Relaxed crystal structures

MgRu6Si5 (Immm), relaxed in r2SCAN:
{"group": "Immm", "cell": {"a": 4.142, "b": 5.873, "c": 12.381}, "sites": [["Mg", "2a", 0, 0, 0], ["Ru", "4h", 0, 0.2363, 0.5], ["Ru", "8l", 0, 0.2584, 0.1723], ["Si", "2d", 0.5, 0, 0.5], ["Si", "4i", 0, 0, 0.3319], ["Si", "4j", 0.5, 0, 0.161]]}

MgCrRu2 (Fm-3m), relaxed in r2SCAN:
{"group": "Fm-3m", "cell": {"a": 5.978}, "sites": [["Mg", "4a", 0, 0, 0], ["Cr", "4b", 0.5, 0.5, 0.5], ["Ru", "8c", 0.25, 0.25, 0.25]]}

Mg3CrRu2 (I-4m2), relaxed in r2SCAN:
{"group": "I-4m2", "cell": {"a": 8.31, "c": 11.707}, "sites": [["Mg", "4e", 0, 0, 0.192], ["Mg", "4f", 0, 0.5, 0.0467], ["Mg", "8g", 0.2033, 0.2033, 0], ["Mg", "8h", 0.1954, 0.6954, 0.25], ["Cr", "8i", 0.2406, 0, 0.365], ["Ru", "8i", 0.1641, 0, 0.5825], ["Ru", "8i", 0.3337, 0, 0.169]]}

Mg6FeRu3 (R32), relaxed in r2SCAN:
{"group": "R32", "cell": {"a": 9.749, "c": 12.028}, "sites": [["Fe", "6c", 0, 0, 0.3022], ["Ru", "18f", 0.1175, 0.7377, 0.9341], ["Mg", "18f", 0.862, 0.8056, 0.8857], ["Mg", "9d", 0.4209, 0, 0], ["Mg", "9e", 0.828, 0, 0.5]]}

Mg12Co3Ru5 (R3), relaxed in r2SCAN:
{"group": "R3", "cell": {"a": 9.726, "c": 11.868}, "sites": [["Co", "9b", 0.1182, 0.7395, 0.9332], ["Ru", "9b", 0.7425, 0.1213, 0.0648], ["Ru", "3a", 0, 0, 0.3061], ["Ru", "3a", 0, 0, 0.6965], ["Mg", "9b", 0.8659, 0.8056, 0.8866], ["Mg", "9b", 0.8099, 0.8648, 0.1156], ["Mg", "9b", 0.4204, -0.004, 0.0019], ["Mg", "9b", 0.8295, 0.0027, 0.4984]]}

Mg4Co5Ru3 (P-6m2), relaxed in r2SCAN:
{"group": "P-6m2", "cell": {"a": 4.986, "c": 7.942}, "sites": [["Co", "2g", 0, 0, 0.2327], ["Co", "3j", 0.8278, 0.1722, 0], ["Ru", "3k", 0.1694, 0.8306, 0.5], ["Mg", "2h", "1/3", "2/3", 0.1829], ["Mg", "2i", "2/3", "1/3", 0.3123]]}

MgCo8Ru3 (P-3m1), relaxed in r2SCAN:
{"group": "P-3m1", "cell": {"a": 5.178, "c": 6.313}, "sites": [["Mg", "1a", 0, 0, 0], ["Ru", "3e", 0.5, 0, 0], ["Co", "2d", "1/3", "2/3", 0.3329], ["Co", "6i", 0.8301, 0.1699, 0.3477]]}

MgCo8Ru3 (P-3m1), relaxed in PBEsol:
{"group": "P-3m1", "cell": {"a": 5.117, "c": 6.182}, "sites": [["Mg", "1a", 0, 0, 0], ["Ru", "3e", 0.5, 0, 0], ["Co", "2d", "1/3", "2/3", 0.3353], ["Co", "6i", 0.8273, 0.1727, 0.3479]]}

MgFeRu (Imma), relaxed in r2SCAN:
{"group": "Imma", "cell": {"a": 5.078, "b": 5.028, "c": 7.146}, "sites": [["Mg", "4e", 0, 0.25, 0.6206], ["Fe", "4a", 0, 0, 0], ["Ru", "4c", 0.25, 0.25, 0.25]]}

Mg6CoRu3 (R32), relaxed in r2SCAN:
{"group": "R32", "cell": {"a": 9.736, "c": 11.96}, "sites": [["Co", "6c", 0, 0, 0.3042], ["Ru", "18f", 0.1154, 0.7376, 0.934], ["Mg", "18f", 0.8627, 0.8061, 0.8845], ["Mg", "9d", 0.4204, 0, 0], ["Mg", "9e", 0.8294, 0, 0.5]]}
